Relaxed structures from a DFT study of interstitial H in amorphous In-Ga-Zn oxide (In:Ga:Zn = 1:4:1)

They can include metastable forms and reference structures, such as a clean host or a free molecule. Learned potentials proposed many of the starting structures, and made any amorphous part.

A periodic cell (Ga48HIn12O102Zn12, charge -1), relaxed in r2SCAN:
175
Lattice="12.9088 0 0 0 12.9088 0 0 0 12.9088" pbc="T T T"
O 7.953 1.685 0.176
O 4.768 10.795 0.24
O 10.83 9.346 0.325
In 1.28 0.153 0.364
Ga 7.338 4.197 0.477
O 6.882 6.038 0.554
O 12.422 1.232 0.709
Ga 6.169 9.73 0.781
O 0.111 3.665 0.975
Zn 10.775 0.146 1.121
Ga 0.894 5.323 1.136
O 7.794 10.649 1.1
Ga 4.621 12.428 1.137
O 12.893 11.459 1.158
O 10.048 2.063 1.297
Ga 8.945 6.635 1.29
O 4.26 6.59 1.438
O 9.117 4.809 1.474
In 11.93 7.933 1.479
O 3.936 2.763 1.63
O 2.837 12.606 1.594
Ga 11.73 2.639 1.994
O 2.423 9.703 1.954
Ga 8.226 1.783 2.12
O 7.064 3.464 2.099
O 0.704 6.884 2.07
Ga 6.039 6.965 2.116
O 7.762 7.704 2.227
O 5.419 8.832 2.236
O 10.334 7.135 2.433
O 6.647 0.855 2.5
Ga 0.808 10.509 2.53
H 5.006 11.997 2.607
O 9.48 12.637 2.657
O 1.768 4.694 2.833
Ga 2.631 3.095 2.885
Ga 8.435 11.063 2.9
Ga 3.713 8.952 3.012
In 5.557 2.622 3.129
Zn 3.595 5.713 3.082
O 12.737 9.094 3.107
O 11.352 4.042 3.166
Ga 9.497 4.302 3.23
O 11.868 1.303 3.491
O 1.828 1.597 3.495
Zn 2.798 12.792 3.541
O 5.542 6.08 3.643
O 8.905 2.562 3.748
O 2.892 7.439 3.782
Ga 0.901 7.693 3.823
O 9.472 9.924 3.863
O 1.334 11.56 3.901
In 9.041 7.857 3.99
O 6.997 11.165 4.035
Zn 5.905 12.711 4.05
Ga 10.575 0.123 4.138
O 3.998 3.766 4.072
Zn 0.001 4.67 4.137
O 8.851 5.633 4.39
O 4.256 9.94 4.444
Ga 0.382 1.577 4.635
Zn 6.192 9.543 4.645
O 11.518 11.555 4.659
O 12.775 6.444 4.761
O 6.087 1.589 5.018
O 7.219 8 5.13
O 4.043 12.712 5.073
O 0.42 3.228 5.392
Ga 6.059 6.557 5.351
O 1.411 8.502 5.482
Ga 10.608 10.131 5.525
Ga 0.376 11.415 5.477
In 8.082 1.852 5.615
O 10.462 8.271 5.56
O 9.691 0.535 5.695
Ga 2.951 7.49 5.807
Ga 3.634 11.018 5.814
Ga 3.919 4.334 5.895
O 0.489 0.341 6.012
Ga 11.691 7.06 6.081
O 4.754 7.654 6.088
O 5.626 4.929 6.229
Ga 8.919 5.307 6.188
O 2.631 5.659 6.177
Zn 4.574 1.321 6.433
O 8.251 3.642 6.535
O 3.119 2.869 6.649
O 10.64 5.633 6.643
O 12.396 10.196 6.59
O 1.976 10.96 6.57
O 9.538 10.841 6.924
Ga 1.365 3.345 6.983
O 4.905 10.454 7.039
Ga 1.057 9.385 7.245
O 7.667 6.041 7.379
Ga 9.915 12.603 7.44
O 5.804 2.47 7.599
Zn 5.304 8.607 7.642
Ga 6.725 4.112 7.652
O 12.487 7.517 7.737
O 2.444 8.079 7.694
O 0.362 4.629 7.846
Ga 0.383 0.374 7.856
O 8.582 0.975 8.027
Zn 11.33 4.728 8.136
In 1.478 6.287 8.132
O 4.467 0.273 8.23
O 11.548 0.047 8.291
O 0.885 2.109 8.308
O 10.969 2.926 8.626
Ga 5.049 11.488 8.57
O 9.502 8.095 8.734
In 8.625 10.07 8.73
Ga 7.93 7.092 8.848
O 6.974 8.712 8.775
O 6.883 11.463 8.859
Ga 9.269 2.385 9.043
O 8.1 3.74 9.125
Ga 11.194 7.484 9.079
Ga 5.134 1.782 9.152
O 1.246 9.775 9.218
O 1.52 12.688 9.177
O 5.747 4.562 9.253
O 2.88 5.173 9.271
O 4.694 7.609 9.274
O 9.442 11.878 9.413
Ga 12.534 2.725 9.548
Ga 4.521 5.816 9.657
O 10.94 5.781 9.728
Ga 7.811 12.851 9.662
In 2.917 8.64 9.771
O 4.346 10.32 9.852
Zn 2.164 1.281 10.229
O 6.617 1.335 10.209
O 1.261 7.054 10.248
Ga 1.083 11.271 10.224
O 3.814 2.254 10.334
O 7.461 6.257 10.446
Zn 5.867 9.287 10.385
In 11.002 12.815 10.486
Ga 7.098 4.251 10.578
O 9.453 1.433 10.671
O 11.512 8.361 10.67
O 12.538 1.328 10.785
O 0.392 3.831 10.785
Zn 1.731 5.127 10.825
O 12.303 11.257 10.951
O 8.8 9.749 11.135
O 4.82 6.052 11.506
Ga 0.16 7.73 11.527
O 7.467 12.223 11.528
In 10.655 5.313 11.744
Ga 10.003 8.562 11.757
O 2.026 11.657 11.794
O 8.554 4.121 11.882
Ga 6.477 6.853 11.872
O 3.216 8.295 11.89
Ga 6.684 0.92 12.04
O 11.079 3.339 12.015
O 6.032 3.551 12.068
O 1.92 1.874 12.204
O 6.335 8.653 12.158
Ga 9.484 2.46 12.296
Ga 12.902 2.648 12.253
In 4.034 2.616 12.422
O 9.463 6.943 12.421
Ga 8.663 11.143 12.367
O 10.325 11.968 12.522
O 0.579 9.168 12.608
Ga 12.106 10.549 12.63
O 2.22 5.375 12.705
O 12.338 6.409 12.671
Ga 3.545 6.66 12.701
O 5.025 0.758 12.76
In 2.755 10.036 12.846

A periodic cell (Ga48HIn12O102Zn12, charge -1), relaxed in HSE06:
175
Lattice="12.9088 0 0 0 12.9088 0 0 0 12.9088" pbc="T T T"
O 7.942 1.725 0.166
O 4.755 10.792 0.235
O 10.866 9.331 0.327
In 1.278 0.15 0.361
Ga 7.321 4.204 0.459
O 6.882 6.047 0.547
O 12.428 1.229 0.723
Ga 6.163 9.735 0.771
O 0.113 3.66 0.978
Zn 10.772 0.136 1.125
Ga 0.91 5.306 1.146
O 7.796 10.634 1.101
O 0.005 11.451 1.144
Ga 4.602 12.421 1.122
O 10.044 2.053 1.291
Ga 8.931 6.632 1.294
O 4.259 6.595 1.417
O 9.107 4.811 1.481
In 11.916 7.905 1.489
O 3.942 2.751 1.628
O 2.833 12.627 1.591
O 2.436 9.716 1.937
Ga 11.725 2.63 1.994
Ga 8.216 1.836 2.101
O 7.039 3.481 2.081
O 0.668 6.848 2.089
Ga 6.029 6.965 2.108
O 7.754 7.684 2.244
O 5.412 8.829 2.215
O 10.315 7.138 2.438
O 6.674 0.884 2.521
Ga 0.818 10.503 2.516
H 5.032 12.012 2.583
O 9.511 12.601 2.667
O 1.795 4.683 2.822
Ga 2.649 3.084 2.893
Ga 8.446 11.051 2.901
Ga 3.715 8.959 3.002
In 5.561 2.622 3.125
Zn 3.581 5.728 3.061
O 12.754 9.083 3.08
O 11.359 4.037 3.158
Ga 9.515 4.33 3.228
O 11.859 1.304 3.507
O 1.826 1.604 3.512
Zn 2.783 12.792 3.544
O 5.518 6.087 3.632
O 8.905 2.597 3.726
O 2.879 7.455 3.766
Ga 0.892 7.689 3.827
O 9.461 9.908 3.88
O 1.319 11.555 3.892
In 9.034 7.85 4
O 7.004 11.165 4.024
Ga 10.576 0.111 4.149
O 4.013 3.74 4.076
Zn 5.93 12.721 4.054
Zn 12.9 4.671 4.153
O 8.87 5.633 4.407
O 4.262 9.941 4.43
Ga 0.376 1.576 4.642
Zn 6.2 9.55 4.645
O 11.509 11.549 4.686
O 12.768 6.447 4.771
O 6.103 1.599 5.021
O 7.208 7.987 5.125
O 4.055 12.71 5.059
Ga 6.036 6.56 5.335
O 0.414 3.224 5.398
O 1.413 8.493 5.48
Ga 10.603 10.122 5.537
Ga 0.378 11.411 5.475
In 8.094 1.882 5.562
O 10.463 8.265 5.562
O 9.669 0.543 5.691
Ga 2.946 7.486 5.799
Ga 3.65 11.021 5.8
Ga 3.921 4.332 5.891
O 0.479 0.335 6.016
Ga 11.682 7.051 6.093
O 4.743 7.66 6.079
O 5.624 4.939 6.224
Ga 8.92 5.297 6.202
O 2.642 5.662 6.166
Zn 4.58 1.325 6.436
O 8.237 3.634 6.534
O 1.991 10.954 6.545
O 3.106 2.878 6.645
O 12.411 10.191 6.591
O 10.638 5.621 6.652
O 9.542 10.843 6.936
Ga 1.357 3.347 6.987
O 4.919 10.459 7.023
Ga 1.075 9.394 7.236
O 7.683 6.027 7.397
Ga 9.906 12.607 7.44
O 5.771 2.49 7.617
Zn 5.301 8.607 7.636
Ga 6.717 4.112 7.654
O 12.473 7.503 7.743
O 2.434 8.076 7.692
O 0.375 4.646 7.836
Ga 0.363 0.382 7.857
O 8.59 0.953 8.064
In 1.48 6.295 8.135
O 4.486 0.263 8.227
Zn 11.348 4.735 8.151
O 11.532 0.054 8.295
O 0.851 2.116 8.302
Ga 5.061 11.48 8.559
O 10.954 2.942 8.656
O 9.501 8.099 8.739
In 8.63 10.063 8.73
O 6.98 8.708 8.767
Ga 7.933 7.093 8.85
O 6.888 11.444 8.873
Ga 9.263 2.374 9.063
O 8.078 3.712 9.131
Ga 11.191 7.489 9.085
Ga 5.141 1.762 9.162
O 5.758 4.602 9.247
O 1.27 9.793 9.207
O 1.498 12.703 9.181
O 2.876 5.194 9.279
O 4.682 7.619 9.264
O 9.444 11.854 9.434
Ga 12.512 2.698 9.566
Ga 4.516 5.829 9.654
O 10.943 5.792 9.741
Ga 7.818 12.83 9.666
In 2.916 8.645 9.763
O 4.348 10.317 9.83
Zn 2.166 1.28 10.244
O 6.618 1.304 10.212
O 1.25 7.061 10.242
Ga 1.083 11.277 10.221
O 3.829 2.231 10.351
Zn 5.867 9.29 10.371
O 7.467 6.269 10.453
In 10.993 12.798 10.495
Ga 7.096 4.27 10.573
O 9.469 1.434 10.691
O 11.511 8.367 10.67
O 12.511 1.317 10.807
O 0.403 3.799 10.783
Zn 1.706 5.134 10.82
O 12.308 11.257 10.951
O 8.807 9.733 11.158
O 4.819 6.074 11.497
Ga 0.157 7.733 11.524
O 7.489 12.221 11.541
In 10.657 5.326 11.746
Ga 10.016 8.557 11.771
O 2.023 11.656 11.794
O 8.55 4.133 11.88
Ga 6.474 6.862 11.87
O 3.213 8.304 11.873
Ga 6.703 0.907 12.04
O 11.08 3.364 12.035
O 6.019 3.575 12.055
O 1.924 1.861 12.211
O 6.326 8.659 12.15
Ga 9.488 2.479 12.293
Ga 12.898 2.644 12.263
In 4.051 2.589 12.428
O 9.473 6.943 12.436
Ga 8.674 11.129 12.373
O 10.33 11.955 12.526
O 0.604 9.172 12.58
Ga 12.132 10.534 12.624
O 2.203 5.407 12.698
O 12.324 6.427 12.665
Ga 3.541 6.671 12.686
O 5.05 0.754 12.769
In 2.751 10.032 12.831

A periodic cell (Ga48HIn12O102Zn12, charge -1), relaxed in r2SCAN:
175
Lattice="12.9088 0 0 0 12.9088 0 0 0 12.9088" pbc="T T T"
O 8.108 1.373 0.171
O 10.636 9.361 0.35
In 1.522 12.896 0.288
Ga 7.35 4.122 0.54
O 6.859 5.961 0.613
O 4.742 10.907 0.575
O 12.697 1.223 0.723
O 0.174 3.678 0.965
Ga 6.119 9.761 0.964
Zn 11.155 0.071 1.064
Ga 0.82 5.393 1.141
O 7.74 10.747 1.157
Ga 4.69 12.659 1.169
O 10.225 1.945 1.252
Ga 8.853 6.586 1.294
O 12.502 11.45 1.337
O 3.915 2.931 1.549
O 4.273 6.573 1.497
In 11.847 8.018 1.535
O 8.962 4.751 1.593
O 3.017 0.033 1.807
O 7.053 2.967 1.948
Ga 11.839 2.66 1.967
O 2.291 9.771 2.014
Ga 8.503 1.685 2.079
O 0.615 6.93 2.116
Ga 5.983 6.983 2.191
O 7.693 7.74 2.194
O 10.257 7.101 2.42
O 5.358 8.865 2.437
O 5.765 0.439 2.484
Ga 0.659 10.565 2.578
Ga 2.601 3.156 2.817
O 9.165 12.842 2.778
O 1.741 4.761 2.871
Ga 8.318 11.137 2.95
In 5.44 2.471 3.067
O 11.391 4.086 3.12
Zn 3.562 5.753 3.135
Ga 3.589 9.076 3.082
O 12.641 9.122 3.213
Ga 9.556 4.325 3.302
O 11.865 1.364 3.459
O 1.805 1.733 3.593
O 8.954 2.57 3.74
O 5.521 6.096 3.726
Zn 2.737 12.907 3.681
O 2.867 7.494 3.821
O 9.438 9.967 3.763
Ga 0.868 7.734 3.856
O 1.292 11.627 3.905
In 8.978 7.882 3.952
Ga 10.51 0.261 4.103
O 4.005 3.751 4.052
Zn 0.029 4.731 4.137
O 6.874 11.124 4.071
Zn 5.731 12.593 4.29
O 8.845 5.653 4.414
O 4.147 10.058 4.534
O 11.452 11.665 4.518
Zn 6.055 9.468 4.612
Ga 0.324 1.681 4.66
O 12.748 6.489 4.803
O 6.148 1.556 4.954
O 7.206 8.024 5.139
O 3.964 12.752 5.241
Ga 6.027 6.614 5.426
Ga 10.605 10.166 5.351
Ga 0.285 11.495 5.437
O 0.331 3.308 5.465
O 10.363 8.299 5.523
O 1.414 8.546 5.509
In 8.084 1.922 5.639
O 9.764 0.697 5.711
Ga 3.914 4.371 5.856
Ga 2.954 7.545 5.859
O 0.435 0.408 5.995
Ga 3.497 11.052 5.964
Ga 11.6 7.1 6.066
Ga 8.886 5.377 6.221
O 2.632 5.699 6.165
O 4.76 7.771 6.157
O 5.588 4.999 6.289
O 12.284 10.178 6.38
Zn 4.565 1.419 6.458
O 3.119 2.921 6.648
O 8.225 3.711 6.556
O 10.614 5.648 6.65
O 1.808 11.031 6.635
O 9.554 10.96 6.73
Ga 1.363 3.378 7
Ga 0.901 9.363 7.192
O 4.694 10.466 7.255
O 7.649 6.105 7.44
Ga 10.004 12.667 7.374
O 5.858 2.535 7.581
Ga 6.716 4.202 7.691
O 12.424 7.524 7.709
O 2.413 8.1 7.739
Ga 0.463 0.385 7.841
Zn 5.173 8.645 7.846
O 0.369 4.629 7.927
O 8.702 1.017 8.034
In 1.452 6.313 8.121
O 4.519 0.358 8.215
Zn 11.33 4.79 8.155
O 11.629 0.015 8.259
O 0.945 2.119 8.329
In 8.655 10.097 8.399
O 7.133 11.645 8.458
Ga 5.309 11.662 8.491
O 10.998 2.978 8.64
O 9.497 8.145 8.715
O 6.974 8.799 8.836
Ga 7.906 7.162 8.919
O 0.793 9.631 9.041
Ga 5.221 1.836 9.149
Ga 9.305 2.442 9.061
Ga 11.199 7.548 9.117
O 8.114 3.786 9.168
O 1.563 12.677 9.176
O 5.76 4.675 9.293
O 2.853 5.278 9.329
O 4.547 7.739 9.435
O 9.559 11.763 9.382
Ga 12.567 2.76 9.553
Ga 7.986 12.855 9.609
Ga 4.5 5.911 9.72
O 10.919 5.832 9.751
In 2.656 8.561 9.935
Ga 1.098 11.125 10.005
Zn 2.222 1.325 10.161
O 6.714 1.311 10.15
O 5.161 10.852 10.157
O 3.867 2.339 10.258
O 1.093 7.064 10.302
In 11.11 12.761 10.427
O 7.434 6.335 10.537
H 4.227 10.8 10.494
O 9.496 1.367 10.62
Ga 7.125 4.312 10.625
O 12.553 1.341 10.748
O 11.4 8.396 10.748
Zn 6.565 9.639 10.684
O 2.692 10.522 10.73
O 0.419 3.833 10.817
Zn 1.708 5.174 10.879
O 12.534 11.361 11.099
O 8.58 9.693 11.271
O 7.495 12.135 11.416
O 4.759 6.056 11.584
Ga 0.04 7.736 11.632
In 10.673 5.251 11.75
Ga 9.858 8.51 11.808
O 8.589 4.025 11.944
Ga 6.738 0.858 11.965
O 11.122 3.28 12.032
Ga 6.385 6.869 11.973
O 2.016 1.844 12.127
O 6.088 3.539 12.068
O 3.001 8.288 12.11
Ga 9.544 2.351 12.265
Ga 0.109 2.583 12.255
In 4.06 2.67 12.357
O 9.43 6.851 12.445
O 6.233 8.651 12.37
Ga 8.674 11.176 12.442
O 10.357 11.961 12.488
O 5.043 0.793 12.595
O 12.284 6.365 12.735
Ga 11.976 10.553 12.674
O 2.179 5.396 12.758
Ga 3.486 6.693 12.799
O 0.365 9.14 12.784
In 2.63 10.22 12.86

A periodic cell (Ga48HIn12O102Zn12, charge -1), relaxed in HSE06:
175
Lattice="12.9088 0 0 0 12.9088 0 0 0 12.9088" pbc="T T T"
O 8.118 1.396 0.17
O 10.651 9.352 0.35
In 1.539 12.896 0.282
Ga 7.35 4.12 0.537
O 6.852 5.956 0.618
O 4.751 10.914 0.579
O 12.724 1.221 0.729
Zn 11.185 0.067 1.04
O 0.177 3.673 0.963
Ga 6.121 9.764 0.964
Ga 0.815 5.388 1.136
O 10.245 1.934 1.242
O 7.747 10.74 1.168
Ga 4.688 12.66 1.174
Ga 8.851 6.587 1.301
O 12.51 11.439 1.327
O 3.922 2.93 1.541
O 4.268 6.605 1.481
In 11.843 8.012 1.54
O 8.959 4.758 1.597
O 3.017 0.044 1.802
O 7.062 2.964 1.947
Ga 11.846 2.656 1.967
O 2.31 9.785 1.997
Ga 8.525 1.695 2.068
O 0.575 6.896 2.136
Ga 5.975 6.984 2.188
O 7.687 7.722 2.206
O 10.246 7.119 2.421
O 5.361 8.87 2.435
O 5.741 0.445 2.495
Ga 0.677 10.56 2.555
Ga 2.619 3.149 2.822
O 9.15 12.855 2.797
O 1.76 4.752 2.86
Ga 8.32 11.142 2.958
In 5.449 2.471 3.054
O 11.401 4.084 3.111
Zn 3.537 5.778 3.106
Ga 3.59 9.08 3.075
O 12.662 9.119 3.188
Ga 9.574 4.344 3.295
O 11.86 1.368 3.468
O 1.803 1.739 3.595
O 8.973 2.59 3.72
O 5.489 6.097 3.712
Zn 2.724 12.907 3.678
O 2.847 7.511 3.808
O 9.425 9.968 3.78
Ga 0.853 7.73 3.861
O 1.276 11.628 3.891
In 8.976 7.884 3.957
Ga 10.504 0.267 4.109
O 4.022 3.716 4.053
Zn 0.031 4.737 4.141
O 6.879 11.132 4.077
Zn 5.743 12.607 4.298
O 8.866 5.65 4.426
O 4.146 10.055 4.528
O 11.434 11.674 4.538
Zn 6.06 9.473 4.594
Ga 0.325 1.678 4.661
O 12.734 6.491 4.812
O 6.167 1.57 4.945
O 7.192 8.006 5.12
O 3.969 12.752 5.236
Ga 6.001 6.615 5.405
Ga 10.599 10.167 5.362
Ga 0.283 11.493 5.426
O 0.333 3.303 5.461
O 10.363 8.3 5.518
O 1.406 8.531 5.511
In 8.094 1.959 5.582
O 9.737 0.708 5.709
Ga 3.917 4.365 5.845
Ga 2.947 7.539 5.853
O 0.427 0.403 5.995
Ga 3.509 11.053 5.956
O 2.646 5.698 6.148
Ga 11.589 7.097 6.077
Ga 8.884 5.37 6.232
O 4.749 7.769 6.151
O 5.59 5.002 6.277
O 12.29 10.177 6.368
Zn 4.556 1.423 6.468
O 3.105 2.93 6.643
O 8.212 3.706 6.557
O 1.816 11.021 6.607
O 10.603 5.651 6.671
O 9.56 10.96 6.75
Ga 1.353 3.381 7.001
Ga 0.909 9.369 7.181
O 4.704 10.472 7.247
Ga 9.992 12.676 7.366
O 7.66 6.092 7.457
O 5.825 2.555 7.597
Ga 6.704 4.206 7.695
O 12.408 7.52 7.718
O 2.404 8.093 7.733
Ga 0.438 0.394 7.839
Zn 5.167 8.646 7.838
O 0.381 4.652 7.905
O 8.713 0.993 8.07
In 1.459 6.32 8.123
O 4.545 0.349 8.215
Zn 11.348 4.793 8.167
O 11.61 0.02 8.26
O 0.91 2.126 8.323
In 8.665 10.091 8.41
O 7.146 11.624 8.474
Ga 5.325 11.653 8.489
O 10.984 2.991 8.668
O 9.491 8.146 8.727
O 6.979 8.794 8.835
Ga 7.903 7.16 8.924
O 0.809 9.642 9.024
Ga 9.296 2.43 9.077
Ga 11.191 7.545 9.122
Ga 5.237 1.818 9.158
O 8.09 3.759 9.176
O 1.541 12.689 9.171
O 5.767 4.715 9.292
O 2.848 5.297 9.338
O 4.521 7.751 9.425
O 9.56 11.733 9.415
Ga 12.541 2.728 9.574
Ga 7.998 12.834 9.62
Ga 4.492 5.928 9.723
O 10.925 5.834 9.765
In 2.641 8.567 9.931
Ga 1.101 11.129 9.998
Zn 2.23 1.328 10.16
O 6.722 1.284 10.157
O 5.16 10.851 10.153
O 3.889 2.317 10.272
O 1.088 7.076 10.303
In 11.104 12.738 10.43
O 7.437 6.343 10.549
H 4.225 10.793 10.473
O 9.511 1.365 10.634
Ga 7.121 4.326 10.625
Zn 6.558 9.627 10.683
O 2.696 10.526 10.708
O 12.529 1.323 10.769
O 0.446 3.791 10.809
O 11.394 8.389 10.751
Zn 1.686 5.179 10.876
O 12.53 11.342 11.087
O 8.578 9.676 11.298
O 7.515 12.13 11.434
O 4.753 6.084 11.581
Ga 0.03 7.73 11.635
In 10.667 5.258 11.753
Ga 9.864 8.504 11.819
O 8.589 4.028 11.946
Ga 6.761 0.846 11.97
O 11.129 3.298 12.035
Ga 6.383 6.867 11.984
O 2.029 1.828 12.125
O 6.084 3.56 12.065
O 2.999 8.315 12.099
Ga 9.556 2.363 12.259
Ga 0.12 2.575 12.261
In 4.08 2.643 12.36
O 6.233 8.649 12.378
O 9.433 6.848 12.457
Ga 8.686 11.16 12.452
O 10.364 11.946 12.491
O 5.073 0.792 12.61
O 12.274 6.36 12.73
Ga 11.994 10.539 12.671
O 2.161 5.439 12.751
Ga 3.476 6.721 12.786
O 0.362 9.12 12.789
In 2.643 10.243 12.842
